Relaxed structures: I4/mcm Zr2Ni(211) on Fd-3m MgCu2(110)

3 cells of Zr2Ni(211) on 4 of MgCu2(110), with [01-1] along [1-1-2]; the film is strained by +3.4% and +1.9% in the plane and −3.4% along its normal. The learned potential PET-MAD placed the film on the substrate, for up to three pairs of terminations. DFT then relaxed up to 6 Å on each side of the interface, with the rest of the substrate held and the rest of the film rigid, and the same atoms of each slab alone.

The strained slab of I4/mcm Zr2Ni(211) alone (30 Ni and 60 Zr atoms), relaxed in r2SCAN+rVV10:
90
Lattice="4.9071 6.9397 0 -14.7214 6.9397 0 0 0 25.6" pbc="T T F"
Ni 0.761 2.203 7.107
Ni -4.147 4.516 7.107
Ni -9.054 6.829 7.107
Ni 0.555 4.417 8.073
Ni -4.352 6.731 8.073
Ni -9.26 9.043 8.073
Zr -3.632 2.1 8.311
Zr -8.539 4.413 8.311
Zr -13.446 6.726 8.311
Zr -2.135 5.048 8.594
Zr 2.803 5.904 8.601
Zr -7.043 7.361 8.594
Zr -2.104 8.217 8.601
Zr -11.949 9.674 8.594
Zr -7.011 10.53 8.601
Ni 0.109 6.723 9.038
Ni -4.799 9.036 9.038
Ni -9.706 11.35 9.038
Zr -0.669 2.06 9.118
Zr -5.576 4.373 9.118
Zr -10.483 6.686 9.118
Ni 4.634 6.67 10.316
Ni -0.273 8.984 10.316
Ni -5.18 11.297 10.316
Zr 0.609 4.399 10.589
Zr -4.298 6.712 10.589
Zr -9.205 9.025 10.59
Zr -2.843 3.584 11.042
Zr -7.75 5.897 11.042
Zr 1.973 7.425 11.018
Zr -12.657 8.21 11.042
Zr -2.934 9.739 11.018
Zr -7.842 12.052 11.018
Zr -1.384 6.656 11.385
Zr -6.291 8.969 11.385
Zr -11.198 11.283 11.385
Ni -0.601 2.026 11.691
Ni -5.508 4.34 11.691
Ni -10.415 6.653 11.691
Ni -0.993 4.336 12.825
Ni -5.9 6.649 12.825
Ni -10.807 8.962 12.825
Zr 4.707 6.66 13.034
Zr -0.2 8.974 13.034
Zr -5.107 11.287 13.034
Zr 1.278 5.869 13.433
Zr -3.629 8.182 13.433
Zr -8.537 10.495 13.433
Zr 1.263 2.802 13.451
Zr -3.644 5.115 13.451
Zr -8.551 7.428 13.451
Zr -2.169 2.015 13.884
Zr -7.076 4.328 13.884
Zr -11.983 6.641 13.884
Ni -1.377 6.64 14.06
Ni -6.284 8.953 14.06
Ni -11.191 11.266 14.06
Ni 3.143 6.601 15.265
Ni -1.765 8.914 15.265
Ni -6.672 11.227 15.265
Zr -0.915 4.325 15.484
Zr -5.822 6.638 15.484
Zr -10.729 8.951 15.484
Zr 0.523 1.183 15.849
Zr -4.385 3.496 15.849
Zr -9.292 5.809 15.849
Zr 0.458 7.324 15.987
Zr -4.449 9.638 15.987
Zr -9.356 11.951 15.987
Zr 1.975 4.299 16.346
Zr -2.933 6.612 16.346
Zr -7.84 8.925 16.346
Ni -2.088 1.899 16.56
Ni -6.995 4.213 16.56
Ni -11.902 6.526 16.56
Ni -2.425 4.107 17.724
Ni -7.332 6.42 17.724
Ni -12.239 8.733 17.724
Zr 3.288 6.616 17.812
Zr -1.619 8.93 17.812
Zr -6.526 11.243 17.812
Zr -0.51 5.731 18.23
Zr -5.417 8.044 18.23
Zr -10.324 10.357 18.23
Zr -0.072 2.685 18.261
Zr -4.979 4.998 18.261
Zr -9.886 7.311 18.261
Zr -3.635 2.058 18.575
Zr -8.542 4.371 18.575
Zr -13.449 6.684 18.575
